Relaxed surfaces of DySi2Al2 (P-3m1)

Miller indices refer to the conventional cell with roughly a = 4.2 Å, c = 6.5 Å. A slab's termination, or an adsorbate's site, needn't be the most stable one. Unless it was free, the lattice is the bulk crystal's, which may come from another functional.

A (0001) slab (4 Al, 2 Dy and 4 Si atoms), relaxed in r2SCAN+rVV10:
10
Lattice="4.1657 0 0 -2.0828 3.6076 0 0 0 26.6087" pbc="T T F"
Al 0 2.405 7.785
Si 2.083 1.203 8.123
Dy 0 0 10.02
Si 0 2.405 11.717
Al 2.083 1.203 12.361
Al 0 2.405 14.247
Si 2.083 1.203 14.891
Dy 0 0 16.589
Si 0 2.405 18.485
Al 2.083 1.203 18.824

A (01-11) slab (10 Al, 5 Dy and 10 Si atoms), relaxed in r2SCAN+rVV10:
25
Lattice="4.1657 0 0 -2.0828 7.4989 0 0 0 29.9491" pbc="T T F"
Al 2.083 4.354 8.077
Si 0 5.527 8.375
Si 2.083 2.033 8.708
Dy 0 0.039 8.816
Al 0 3.182 9.607
Al 0 6.032 10.838
Si 2.083 7.177 11.61
Dy 2.083 1.778 11.805
Si 0 3.837 12.037
Al 2.083 4.956 12.805
Al 0 0.253 14.006
Si 2.083 1.401 14.727
Dy 0 3.471 14.975
Si 2.083 5.541 15.222
Al 0 6.689 15.943
Al 2.083 1.986 17.144
Si 0 3.105 17.912
Dy 2.083 5.164 18.144
Si 0 7.264 18.339
Al 0 0.91 19.111
Al 0 3.761 20.342
Dy 0 6.903 21.133
Si 2.083 4.91 21.241
Si 0 1.415 21.574
Al 2.083 2.588 21.872

A (02-23) slab (16 Al, 8 Dy and 16 Si atoms), relaxed in r2SCAN+rVV10:
40
Lattice="4.1657 0 0 -2.0828 17.0296 0 0 0 25.8189" pbc="T T F"
Al 2.083 4.296 7.993
Si 0 9.724 7.961
Si 0 5.545 8.076
Dy 2.083 7.784 8.186
Al 2.083 11.042 8.4
Si 2.083 2.063 8.976
Al 2.083 13.604 8.992
Si 0 14.962 9.405
Dy 0 0.058 9.488
Al 0 3.367 9.67
Al 0 6.4 10.441
Dy 0 9.781 10.906
Si 2.083 11.788 10.877
Si 2.083 7.655 11.025
Al 0 13.102 11.194
Al 0 15.942 11.746
Si 0 4.395 11.962
Dy 2.083 2.304 12.05
Si 0 0.18 12.312
Al 2.083 5.633 12.509
Al 2.083 8.614 13.31
Si 0 14.066 13.507
Dy 2.083 11.942 13.769
Si 0 9.851 13.857
Al 2.083 15.334 14.073
Al 0 1.145 14.625
Si 2.083 6.592 14.794
Si 2.083 2.459 14.942
Dy 0 4.465 14.913
Al 0 7.846 15.378
Al 0 10.879 16.149
Dy 0 14.188 16.331
Si 2.083 16.314 16.414
Al 2.083 0.643 16.827
Si 2.083 12.183 16.842
Al 2.083 3.205 17.419
Dy 2.083 6.463 17.633
Si 0 8.701 17.743
Al 2.083 9.951 17.826
Si 0 4.523 17.858

A (01-13) slab (12 Al, 6 Dy and 12 Si atoms), relaxed in r2SCAN+rVV10:
30
Lattice="4.1657 0 0 -2.0828 12.6629 0 0 0 26.3736" pbc="T T F"
Si 2.083 1.992 7.68
Al 0 3.281 7.914
Dy 0 0.195 8.538
Si 0 10.751 9.136
Al 2.083 9.317 9.17
Si 0 5.255 9.379
Al 2.083 6.66 9.374
Dy 2.083 3.253 10.37
Al 0 12.45 11.061
Si 0 1.197 11.208
Al 0 9.494 11.367
Si 2.083 8.103 11.484
Dy 0 6.201 12.183
Al 0 2.906 13.032
Si 2.083 4.29 13.111
Si 0 11.127 13.263
Al 2.083 12.51 13.342
Dy 2.083 9.215 14.191
Si 0 7.313 14.89
Al 2.083 5.923 15.007
Si 0 1.557 15.166
Al 2.083 2.966 15.313
Dy 0 12.164 16.004
Al 0 8.757 16.999
Si 2.083 10.162 16.994
Si 2.083 4.665 17.237
Al 0 6.1 17.203
Dy 0 2.559 17.836
Al 2.083 12.136 18.459
Si 2.083 0.762 18.693

A (12-31) slab (16 Al, 8 Dy and 16 Si atoms), relaxed in r2SCAN+rVV10:
40
Lattice="7.7828 0 0 -2.2087 9.5078 0 0 0 25.5126" pbc="T T F"
Si -0.445 2.81 7.876
Al 0.056 5.193 8.137
Si 5.898 6.634 8.078
Dy -2.19 9.496 8.29
Al 5.289 4.206 8.501
Al 2.537 8.62 8.925
Si 1.982 6.178 9.27
Si 2.589 0.376 9.356
Dy 2.164 3.256 9.482
Al -0.198 7.47 9.809
Al 6.887 2.364 10.293
Dy 4.497 6.492 10.728
Si 4.132 9.438 10.699
Si 4.722 3.56 10.863
Al 4.164 1.134 11.128
Al 1.345 5.608 11.624
Si 0.779 3.194 11.986
Dy 1.13 0.252 12.082
Si -0.774 6.844 12.217
Al 6.405 4.418 12.471
Al 3.629 8.863 13.042
Si 3.024 6.437 13.296
Dy 3.329 3.522 13.431
Si 3.681 0.579 13.526
Al 0.905 7.673 13.888
Al 0.295 2.64 14.384
Si 7.52 0.214 14.649
Si 5.901 3.843 14.813
Dy 5.537 6.79 14.784
Al 5.355 1.409 15.22
Al 2.449 5.811 15.703
Dy 2.295 0.517 16.03
Si 1.87 3.397 16.157
Si 0.269 7.104 16.243
Al -0.287 4.662 16.587
Al 4.744 9.075 17.011
Dy 4.441 3.785 17.222
Si 4.136 6.647 17.435
Al 2.194 8.088 17.375
Si 4.904 0.964 17.636

A (11-22) slab (12 Al, 6 Dy and 12 Si atoms), relaxed in r2SCAN+rVV10:
30
Lattice="7.2151 0 0 0 7.7828 0 0 0 25.8284" pbc="T T F"
Si 2.286 1.381 7.563
Al 4.41 1.894 8.534
Dy 3.53 6.697 8.639
Al 2.267 3.698 8.825
Si 4.831 4.167 9.291
Si 6.021 0.249 9.398
Al 1.238 0.896 9.717
Dy 7.194 5.517 10.291
Al 6.015 2.485 10.747
Si 1.206 3.021 11.11
Si 2.392 6.982 11.207
Al 4.812 7.546 11.532
Dy 3.599 4.409 12.047
Al 2.39 1.366 12.511
Si 4.811 1.892 12.89
Si 6.012 5.87 12.939
Al 1.217 6.396 13.317
Dy 0.009 3.353 13.782
Al 6.011 0.216 14.297
Si 1.216 0.779 14.621
Si 2.402 4.741 14.719
Al 4.808 5.277 15.082
Dy 3.629 2.245 15.537
Al 2.37 6.866 16.112
Si 4.802 7.513 16.43
Si 5.992 3.595 16.538
Al 1.34 4.064 17.004
Dy 0.078 1.065 17.19
Al 6.413 5.868 17.295
Si 1.322 6.381 18.266

A (13-41) slab (22 Al, 11 Dy and 22 Si atoms), relaxed in r2SCAN+rVV10:
55
Lattice="7.7828 0 0 0.0209 12.8331 0 0 0 26.0369" pbc="T T F"
Si 4.109 9.602 7.668
Si 4.737 3.889 8.345
Dy 4.465 6.829 8.259
Al 3.243 11.692 8.528
Si 6.213 0.084 8.565
Al 6.681 2.474 8.581
Al 4.068 1.458 8.97
Al 1.405 5.952 9.042
Dy 6.556 10.13 9.156
Si 7.035 7.233 9.342
Si 0.845 3.554 9.591
Al 6.437 4.88 9.998
Al 3.555 9.271 10.049
Dy 1.06 0.65 10.059
Si 1.435 10.633 10.332
Si 3.013 6.923 10.715
Dy 3.36 4.007 10.981
Al 0.859 8.245 10.977
Al 5.789 12.719 11.014
Si 3.611 1.138 11.447
Si 5.228 10.347 11.652
Al 0.23 3.244 12.002
Dy 5.588 7.43 12.031
Al 3.054 11.592 11.963
Si 5.884 4.546 12.459
Si 7.446 0.875 12.616
Al 5.306 2.166 12.946
Dy 0.021 10.805 13.018
Al 2.498 6.61 13.091
Si 0.358 7.902 13.421
Si 1.919 4.231 13.578
Dy 2.216 1.347 14.006
Al 7.574 5.533 14.035
Al 4.77 10.018 14.074
Si 2.597 11.262 14.385
Si 4.193 7.639 14.59
Al 2.035 8.89 15.023
Al 6.945 0.531 15.06
Dy 4.444 4.769 15.056
Si 4.791 1.854 15.322
Si 6.39 10.977 15.705
Al 1.367 3.896 16.038
Dy 6.743 8.127 15.977
Al 4.269 12.338 15.988
Si 6.958 5.223 16.446
Si 0.769 1.544 16.695
Dy 1.269 11.479 16.881
Al 6.399 2.825 16.994
Al 3.736 7.319 17.067
Al 1.123 6.302 17.456
Si 1.591 8.693 17.472
Al 4.582 9.917 17.509
Si 3.067 4.888 17.692
Dy 3.339 1.947 17.778
Si 3.716 12.008 18.369

A (12-33) slab (18 Al, 9 Dy and 18 Si atoms), relaxed in r2SCAN+rVV10:
45
Lattice="7.7828 0 0 1.1148 10.9648 0 0 0 25.9806" pbc="T T F"
Si 5.268 5.671 7.611
Al 4.743 7.902 8.277
Dy 7.754 7.052 8.504
Si 6.421 9.597 8.833
Al 2.944 5.84 8.873
Si 2.472 8.456 8.927
Al 4.767 0.972 9.213
Dy 1.142 10.904 9.654
Al 5.754 5.002 9.907
Si 2.513 1.393 9.988
Si 6.424 2.564 9.974
Al 4.134 9.876 10.19
Dy 1.148 3.851 10.715
Si 7.462 6.359 11.22
Al 6.912 8.797 11.157
Al 4.207 2.743 11.323
Si 3.647 5.173 11.3
Dy 2.259 7.688 11.856
Al 6.904 1.684 12.27
Si 8.575 10.212 12.38
Al 5.302 6.562 12.503
Si 4.789 9.015 12.483
Dy 2.23 0.565 12.99
Si 0.785 3.079 13.497
Al 8.055 5.532 13.478
Si 4.781 1.882 13.601
Al 6.453 10.41 13.71
Dy 3.315 4.406 14.125
Si 1.927 6.921 14.681
Al 1.367 9.351 14.657
Al 6.445 3.297 14.824
Si 5.894 5.735 14.761
Dy 4.427 8.243 15.266
Al 1.44 2.218 15.79
Si 6.933 9.53 16.007
Si 3.061 10.701 15.992
Al 7.603 7.092 16.074
Dy 4.432 1.19 16.327
Al 7.475 0.158 16.768
Si 6.935 2.497 17.148
Si 3.102 3.638 17.053
Al 2.63 6.254 17.108
Dy 5.603 5.042 17.477
Al 0.831 4.192 17.703
Si 8.089 6.423 18.369

A (12-32) slab (18 Al, 9 Dy and 18 Si atoms), relaxed in r2SCAN+rVV10:
45
Lattice="7.7828 0 0 3.3235 10.0789 0 0 0 25.8841" pbc="T T F"
Si 5.815 8.664 7.574
Al 8.207 8.781 7.96
Si 5.321 1.316 8.074
Dy 3.415 10.052 8.119
Al 3.685 3.103 8.432
Si 1.398 2.417 8.838
Al 3.034 0.485 9.053
Al 2.396 7.204 9.122
Dy 6.676 3.756 9.267
Si 4.111 5.322 9.303
Si 8.072 6.188 10.06
Dy 5.589 7.638 10.337
Al 1.962 4.362 10.365
Al 5.793 0.852 10.487
Si 3.003 9.065 10.73
Si 7.002 9.968 11.452
Al 8.64 8.069 11.594
Dy 1.143 1.359 11.694
Al 4.62 4.668 11.68
Si 6.33 2.836 11.92
Si 2.543 3.711 12.748
Al 4.197 1.867 12.847
Dy 7.783 5.165 12.942
Al 3.586 8.463 13.037
Si 5.24 6.619 13.137
Si 9.235 7.494 13.964
Al 3.162 5.662 14.205
Dy 6.64 8.971 14.19
Al 6.926 2.261 14.291
Si 0.781 0.362 14.432
Si 4.78 1.265 15.155
Al 9.772 9.478 15.397
Dy 2.193 2.692 15.547
Al 5.82 5.968 15.519
Si 7.494 4.142 15.824
Si 3.672 5.008 16.581
Dy 8.89 6.574 16.618
Al 5.387 3.126 16.762
Al 4.749 9.846 16.831
Si 6.385 7.913 17.047
Al 4.098 7.227 17.452
Dy 4.368 0.278 17.765
Si 10.245 9.015 17.811
Al 7.358 1.549 17.924
Si 1.968 1.667 18.31

A (21-33) slab (18 Al, 9 Dy and 18 Si atoms), relaxed in r2SCAN+rVV10:
45
Lattice="7.7828 0 0 -1.1148 10.9648 0 0 0 26.6572" pbc="T T F"
Si 0.249 8.849 7.648
Si 0.246 1.605 8.76
Al 0.786 6.859 8.844
Dy 5.598 7.782 8.822
Al 2.555 9.045 8.859
Al -0.236 10.326 9.574
Si 3.057 6.595 9.678
Dy 5.58 0.563 9.875
Al 2.505 1.895 9.941
Si 6.918 5.425 9.97
Al -0.215 3.061 10.653
Si 1.942 10.519 10.888
Dy 4.408 4.416 11.009
Si 5.866 9.312 11.195
Al 1.372 5.654 11.3
Al 6.428 6.968 11.887
Si 1.921 3.336 12.021
Dy 3.296 8.28 12.175
Si 5.863 2.177 12.291
Al 0.277 9.555 12.446
Al 5.286 10.823 13.076
Si 0.791 7.211 13.212
Dy 3.324 1.129 13.329
Si 4.741 6.012 13.445
Al 0.246 2.4 13.581
Al 5.255 3.668 14.212
Si 0.784 0.081 14.367
Dy 2.236 4.944 14.482
Si 3.612 9.887 14.636
Al 6.887 6.256 14.77
Al 4.161 7.57 15.357
Si -0.334 3.911 15.463
Dy 1.125 8.807 15.648
Si 3.591 2.704 15.769
Al 5.747 10.162 16.004
Al 4.142 0.364 16.716
Si 6.397 7.798 16.687
Dy 1.067 1.696 16.782
Si 2.475 6.628 16.979
Al 5.769 2.897 17.083
Al 2.977 4.178 17.798
Dy -0.066 5.441 17.835
Al 4.746 6.365 17.813
Si 6.401 0.654 17.897
Si 5.283 4.374 19.009

A (21-30) slab (16 Al, 8 Dy and 16 Si atoms), relaxed in r2SCAN+rVV10:
40
Lattice="6.5741 0 0 0 11.0213 0 0 0 25.7938" pbc="T T F"
Si 4.95 10.215 7.609
Dy 6.548 8.004 8.32
Al 3.374 0.885 8.354
Si 1.661 5.59 8.41
Al 4.059 5.381 8.832
Si 4.863 3.041 8.926
Al 2.254 3.184 9.007
Dy 6.564 0.768 9.485
Al 4.217 9.456 9.838
Si 1.728 9.481 9.877
Al 2.305 7.08 10.369
Si 4.879 7.095 10.438
Dy 6.571 4.69 10.767
Si 1.67 2.35 11.326
Al 4.206 2.386 11.251
Al 2.348 10.987 11.739
Si 4.863 0.001 11.755
Dy 0.016 8.678 12.231
Si 1.682 6.28 12.682
Al 4.212 6.304 12.682
Al 2.362 3.93 13.112
Si 4.892 3.955 13.111
Dy 6.558 1.556 13.563
Si 1.711 10.233 14.039
Al 4.226 10.269 14.055
Al 2.368 7.848 14.543
Si 4.904 7.884 14.467
Dy 0.004 5.544 15.026
Si 1.695 3.139 15.356
Al 4.269 3.155 15.425
Si 4.846 0.753 15.916
Al 2.357 0.778 15.955
Dy 0.01 9.466 16.309
Al 4.32 7.05 16.787
Si 1.712 7.193 16.868
Al 2.515 4.853 16.962
Si 4.913 4.644 17.384
Al 3.2 9.349 17.44
Dy 0.026 2.23 17.474
Si 1.624 0.019 18.184

A (11-21) slab (12 Al, 6 Dy and 12 Si atoms), relaxed in r2SCAN+rVV10:
30
Lattice="7.2151 0 0 3.6076 6.8962 0 0 0 26.6857" pbc="T T F"
Si 4.896 4.628 7.828
Al 3.852 2.469 8.165
Dy 7.141 6.204 8.557
Si 5.937 0.982 8.753
Al 1.256 1.593 8.983
Al 6.078 3.388 9.621
Si 8.493 3.988 9.767
Dy 3.597 5.623 10.255
Si 2.393 0.373 10.917
Al 4.846 1.021 11.014
Al 2.388 2.79 11.638
Si 4.801 3.413 11.849
Dy 7.209 4.986 12.338
Si 9.63 6.62 12.831
Al 1.207 0.355 13.082
Al 6.008 2.137 13.604
Si 8.408 2.769 13.855
Dy 3.614 4.403 14.347
Si 6.022 5.976 14.837
Al 8.435 6.599 15.048
Al 2.369 1.472 15.672
Si 4.822 2.12 15.769
Dy 7.226 3.766 16.431
Si 9.544 5.401 16.918
Al 4.745 6.001 17.065
Al 5.959 0.9 17.703
Si 1.278 1.51 17.933
Dy 3.682 3.185 18.129
Al 3.364 0.024 18.521
Si 5.926 4.761 18.858
